Relaxed structures: Pnma NiGe(011) on Cmcm SrSn(010)

2 cells of NiGe(011) on 3 of SrSn(010), with [100] along [100]; the film is strained by +0.5% and −4.6% in the plane and +3.2% along its normal. The learned potential PET-MAD placed the film on the substrate, for up to three pairs of terminations. DFT then relaxed up to 6 Å on each side of the interface, with the rest of the substrate held and the rest of the film rigid, and the same atoms of each slab alone.

The interface (32 Ge, 32 Ni, 12 Sn and 12 Sr atoms), relaxed in r2SCAN+rVV10:
88
Lattice="0 5.0708 0 -13.4987 0 0 0 0 35.84" pbc="T T F"
Sr -12.372 2.539 6.851
Sr -7.873 2.539 6.851
Sr -3.373 2.539 6.851
Sn -10.124 0.001 7.361
Sn -5.625 0.001 7.361
Sn -1.125 0.001 7.361
Sn -12.373 0.001 9.318
Sn -7.873 0.001 9.318
Sn -3.374 0.001 9.318
Sr -10.125 2.537 10.026
Sr -5.625 2.537 10.026
Sr -1.126 2.537 10.026
Sr -7.854 0.038 12.766
Sr -12.397 5.026 12.766
Sr -3.377 0.011 12.856
Sn -10.125 2.525 13.377
Sn -5.6 2.543 13.373
Sn -1.151 2.545 13.385
Sn -12.364 2.388 15.207
Sn -7.878 2.675 15.205
Sn -3.382 2.529 15.409
Sr -10.117 5.031 16.222
Sr -5.702 0.176 16.258
Sr -1.079 4.935 16.256
Ge -8.394 2.182 17.956
Ge -1.759 2.269 18.044
Ge -11.891 2.844 17.968
Ge -5.007 2.84 18.046
Ni -10.425 1.28 18.939
Ni -3.685 1.242 19.036
Ni -7.059 3.807 18.951
Ni -0.315 3.799 19.035
Ni -13.232 1.31 19.134
Ni -9.87 3.739 19.063
Ni -6.483 1.313 19.165
Ni -3.1 3.758 19.241
Ge -8.472 0.28 19.965
Ge -1.684 0.33 20.001
Ge -5.099 4.746 19.996
Ge -11.803 4.773 19.968
Ge -10.09 2.268 21.027
Ge -6.722 2.81 21.045
Ge -3.341 2.258 21.093
Ge -13.456 2.776 21.075
Ni -12.025 1.209 21.925
Ni -5.301 1.216 21.921
Ni -8.672 3.843 21.921
Ni -1.903 3.848 21.919
Ni -8.139 1.287 22.169
Ni -1.38 1.281 22.216
Ni -11.497 3.773 22.179
Ni -4.772 3.776 22.203
Ge -10.085 0.297 23.092
Ge -3.343 0.288 23.101
Ge -13.452 4.759 23.097
Ge -6.726 4.77 23.096
Ge -11.792 2.26 24.055
Ge -5.043 2.26 24.055
Ge -8.419 2.798 24.056
Ge -1.67 2.798 24.056
Ni -6.97 1.228 24.947
Ni -0.22 1.228 24.947
Ni -10.345 3.832 24.948
Ni -3.595 3.832 24.948
Ni -9.884 1.321 25.244
Ni -3.135 1.321 25.244
Ni -13.26 3.737 25.242
Ni -6.511 3.737 25.242
Ge -11.805 0.231 26.115
Ge -5.055 0.231 26.115
Ge -8.428 4.826 26.116
Ge -1.679 4.826 26.116
Ge -13.466 2.229 27.15
Ge -6.717 2.229 27.15
Ge -10.093 2.832 27.151
Ge -3.343 2.832 27.151
Ni -8.698 1.204 27.997
Ni -1.949 1.204 27.997
Ni -12.073 3.856 27.999
Ni -5.324 3.856 27.999
Ni -11.471 1.26 28.173
Ni -4.722 1.26 28.173
Ni -8.098 3.797 28.177
Ni -1.349 3.797 28.177
Ge -13.469 0.388 29.048
Ge -6.719 0.388 29.048
Ge -10.093 4.671 29.05
Ge -3.344 4.671 29.05

The strained slab of Pnma NiGe(011) alone (32 Ge and 32 Ni atoms), relaxed in r2SCAN+rVV10:
64
Lattice="0 5.0708 0 -13.4987 0 0 0 0 24" pbc="T T F"
Ge -8.44 2.136 6.473
Ge -1.69 2.136 6.473
Ge -11.814 2.926 6.473
Ge -5.065 2.926 6.473
Ni -10.44 1.273 7.392
Ni -3.691 1.272 7.392
Ni -7.065 3.789 7.392
Ni -0.316 3.789 7.393
Ni -13.199 1.332 7.585
Ni -6.45 1.332 7.585
Ni -9.825 3.73 7.584
Ni -3.075 3.73 7.585
Ge -8.434 0.295 8.405
Ge -1.685 0.296 8.405
Ge -11.809 4.766 8.405
Ge -5.059 4.766 8.405
Ge -10.096 2.271 9.46
Ge -3.347 2.271 9.46
Ge -13.471 2.791 9.46
Ge -6.722 2.791 9.46
Ni -12.04 1.217 10.351
Ni -5.291 1.217 10.352
Ni -8.666 3.845 10.352
Ni -1.916 3.845 10.352
Ni -8.138 1.283 10.613
Ni -1.389 1.283 10.613
Ni -11.513 3.779 10.613
Ni -4.763 3.779 10.613
Ge -10.095 0.298 11.516
Ge -3.345 0.297 11.516
Ge -13.47 4.764 11.515
Ge -6.721 4.764 11.515
Ge -11.8 2.262 12.476
Ge -5.05 2.262 12.476
Ge -8.427 2.799 12.476
Ge -1.678 2.799 12.476
Ni -6.977 1.229 13.368
Ni -0.228 1.229 13.368
Ni -10.352 3.833 13.369
Ni -3.603 3.833 13.369
Ni -9.892 1.323 13.665
Ni -3.143 1.323 13.665
Ni -13.268 3.739 13.663
Ni -6.518 3.739 13.663
Ge -11.812 0.232 14.535
Ge -5.063 0.232 14.535
Ge -8.436 4.828 14.537
Ge -1.687 4.828 14.537
Ge -13.474 2.231 15.57
Ge -6.724 2.231 15.57
Ge -10.101 2.833 15.572
Ge -3.351 2.833 15.572
Ni -8.706 1.206 16.417
Ni -1.956 1.206 16.417
Ni -12.081 3.858 16.419
Ni -5.331 3.858 16.419
Ni -11.479 1.262 16.594
Ni -4.73 1.262 16.594
Ni -8.106 3.799 16.598
Ni -1.356 3.799 16.598
Ge -13.476 0.39 17.469
Ge -6.727 0.39 17.469
Ge -10.101 4.673 17.471
Ge -3.352 4.673 17.471
